Relaxed point defects in HfTa5C5 (C2/m)

Each is one defect in a periodic cell, named by the atoms that it adds and removes. Nearby atoms may have rearranged, and its site needn't be the most stable one. Unless it was free, the lattice is the bulk crystal's, which may come from another functional.

Lu in place of one Hf atom (C30Hf5LuTa30), relaxed in r2SCAN:
66
Lattice="-2.9816 6.7561 -5.9516 -5.9633 0 -11.9032 -9.9573 0 0.0084" pbc="T T T"
C -12.923 4.506 -15.838
Ta -14.92 4.505 -14.869
Ta -7.002 2.254 -13.875
C -16.914 4.507 -13.904
Ta -11.982 4.506 -13.87
Ta -13.896 2.254 -12.867
C -8.903 2.256 -12.897
C -13.882 4.507 -12.892
Ta -8.916 4.506 -12.87
Lu -15.917 0.002 -11.893
C -10.938 0.002 -11.898
C -15.917 2.284 -11.893
Hf -10.938 2.255 -11.898
Hf -15.917 4.515 -11.893
C -10.938 4.506 -11.898
Ta -12.958 0.002 -10.925
C -8.025 0.002 -10.886
C -12.973 2.255 -10.898
Ta -7.98 2.254 -10.929
Ta -12.96 4.506 -10.925
C -7.994 4.507 -10.903
Ta -9.913 0.002 -9.918
C -4.948 0.002 -9.863
Ta -14.875 2.254 -9.921
C -9.942 2.255 -9.886
Ta -9.895 4.506 -9.925
C -4.962 4.507 -9.892
Ta -6.963 0.002 -8.919
Ta -11.939 2.256 -8.918
Ta -6.956 4.505 -8.926
C -8.954 0.002 -7.957
C -13.932 2.253 -7.952
C -8.953 4.506 -7.957
Ta -4.019 0.002 -7.916
Ta -9 2.254 -7.919
Ta -4.02 4.506 -7.923
Ta -10.912 0.002 -6.92
C -5.921 0.002 -6.942
C -10.9 2.254 -6.941
Ta -5.935 2.255 -6.919
Ta -10.914 4.506 -6.915
C -5.922 4.505 -6.946
C -12.935 0.002 -5.942
Hf -7.956 0.002 -5.946
Hf -12.935 2.245 -5.942
C -7.956 2.254 -5.946
C -12.935 4.477 -5.942
Hf -7.957 4.505 -5.946
Ta -5.001 0.002 -4.972
Ta -9.978 2.254 -4.973
C -5.013 2.254 -4.952
Ta -4.998 4.506 -4.977
C -9.991 0.002 -4.95
C -9.991 4.505 -4.946
Ta -11.894 0.002 -3.976
Ta -6.913 2.255 -3.973
Ta -11.893 4.506 -3.969
C -6.959 0.002 -3.935
C -1.981 2.253 -3.94
Ta -8.949 0.002 -2.973
Ta -3.974 2.255 -2.974
C -10.965 0.002 -2.029
Ta -5.999 0.002 -1.974
C -5.971 2.255 -2.006
C -7.888 0.002 -1.006
Ta -2.955 0.002 -0.967

Lu in place of one Ta atom (C30Hf6LuTa29), relaxed in r2SCAN:
66
Lattice="-2.9816 6.7561 -5.9516 -5.9633 0 -11.9032 -9.9573 0 0.0084" pbc="T T T"
C -12.932 4.505 -15.845
Ta -14.922 4.505 -14.873
Ta -6.996 2.259 -13.885
C -16.912 4.505 -13.9
Ta -12.039 4.531 -13.854
Ta -13.901 2.246 -12.879
C -8.91 2.266 -12.916
C -13.9 4.498 -12.883
Ta -8.894 4.523 -12.822
C -5.964 2.246 -11.903
Hf -10.946 2.264 -11.909
C -10.942 4.51 -11.899
Hf -5.959 4.492 -11.894
Ta -12.926 0 -10.95
C -8.04 0 -10.984
Ta -8.011 2.233 -10.98
C -12.962 2.258 -10.911
Ta -12.961 4.51 -10.915
C -7.995 4.49 -10.887
C -14.847 0 -9.912
Ta -9.922 0 -9.941
Ta -14.823 2.225 -9.94
C -9.95 2.251 -9.894
Ta -9.909 4.497 -9.918
C -4.965 4.485 -9.889
Lu -6.962 0 -8.925
Ta -11.94 2.251 -8.921
Ta -6.962 4.447 -8.925
C -8.958 4.485 -7.961
C -9.034 0 -7.93
Ta -4.001 0 -7.91
Ta -9.058 2.225 -7.902
C -13.931 2.251 -7.948
Ta -4.015 4.497 -7.933
C -5.929 4.49 -6.964
Ta -10.955 0 -6.892
C -5.884 0 -6.866
Ta -5.912 2.233 -6.871
C -10.919 2.258 -6.931
Ta -10.919 4.51 -6.927
Hf -7.965 4.492 -5.957
C -2.982 4.51 -5.951
Hf -7.963 0 -5.926
C -2.992 0 -5.923
C -7.96 2.246 -5.948
Hf -2.977 2.264 -5.942
Ta -9.98 2.246 -4.963
C -9.981 4.498 -4.96
Ta -5.03 4.523 -5.028
C -10.004 0 -4.936
Ta -4.975 0 -4.925
C -5.013 2.266 -4.935
Ta -11.901 0 -3.96
Ta -6.927 2.259 -3.966
Ta -11.842 4.531 -3.988
C -6.959 0 -3.93
C -1.984 2.271 -3.938
Ta -8.959 0 -2.969
Ta -3.98 2.309 -2.974
C -10.958 0 -2.009
Ta -6.017 0 -1.979
C -5.977 2.271 -2.01
C -7.913 0 -1.003
Ta -2.985 0 -1.022
Hf -9.954 0 -0.013
C -4.968 0 -0.024

Lu in place of one C atom (C29Hf6LuTa30), relaxed in r2SCAN:
66
Lattice="-2.9816 6.7561 -5.9516 -5.9633 0 -11.9032 -9.9573 0 0.0084" pbc="T T T"
C -12.942 4.51 -15.836
Ta -7.948 4.528 -15.839
Ta -14.883 4.397 -14.885
Ta -7.022 2.251 -13.864
Ta -11.966 4.49 -13.864
C -7.013 4.572 -13.887
C -8.934 2.202 -12.873
C -13.872 4.486 -12.87
Ta -13.93 2.265 -12.847
Ta -9.02 4.291 -12.82
C -10.968 0.002 -11.896
Hf -10.98 2.241 -11.888
C -5.986 2.255 -11.892
C -10.961 4.496 -11.884
Hf -5.997 4.526 -11.899
Ta -12.946 0.002 -11.042
C -8.063 0.002 -10.943
C -13.005 2.275 -10.909
Ta -7.991 2.258 -10.886
Ta -12.982 4.504 -10.917
C -8.029 4.495 -10.884
Ta -10.01 0.002 -9.909
C -9.96 2.25 -9.884
Ta -4.966 2.232 -9.888
Ta -9.932 4.498 -9.908
C -4.986 4.503 -9.883
C -4.966 0.002 -9.796
Ta -7.168 0.002 -9.082
Ta -11.902 2.364 -8.933
Ta -6.993 4.525 -8.935
Ta -13.038 0.002 -8.382
C -8.974 0.002 -7.96
C -4.031 2.188 -7.936
Ta -8.984 2.27 -7.912
C -8.985 4.506 -7.936
Ta -4.04 4.509 -7.912
Lu -5.077 0.002 -7.317
Ta -10.818 0.002 -6.874
C -10.891 2.274 -6.919
Ta -6.039 2.469 -6.868
Ta -10.948 4.496 -6.895
C -5.953 4.558 -6.922
C -3.023 0.002 -6.004
Hf -7.948 0.002 -5.938
Hf -3.015 2.235 -5.947
C -7.979 2.264 -5.932
Hf -7.998 4.519 -5.937
C -3.004 4.506 -5.94
Ta -10.001 2.256 -4.966
C -10.024 4.485 -4.957
C -9.96 0.002 -4.915
C -5.047 2.266 -4.932
Ta -5.01 4.502 -4.934
Ta -4.967 0.002 -4.609
Ta -11.901 0.002 -3.962
Ta -6.95 2.262 -3.957
C -7.005 0.002 -3.911
C -2.004 2.257 -3.932
Ta -8.98 0.002 -2.963
Ta -4.011 2.235 -2.983
Ta -6.038 0.002 -1.954
C -1.018 0.002 -2.005
C -6.004 2.255 -1.984
C -7.99 0.002 -1.026
Ta -2.991 0.002 -0.961
Hf -0.018 0.002 -0.009
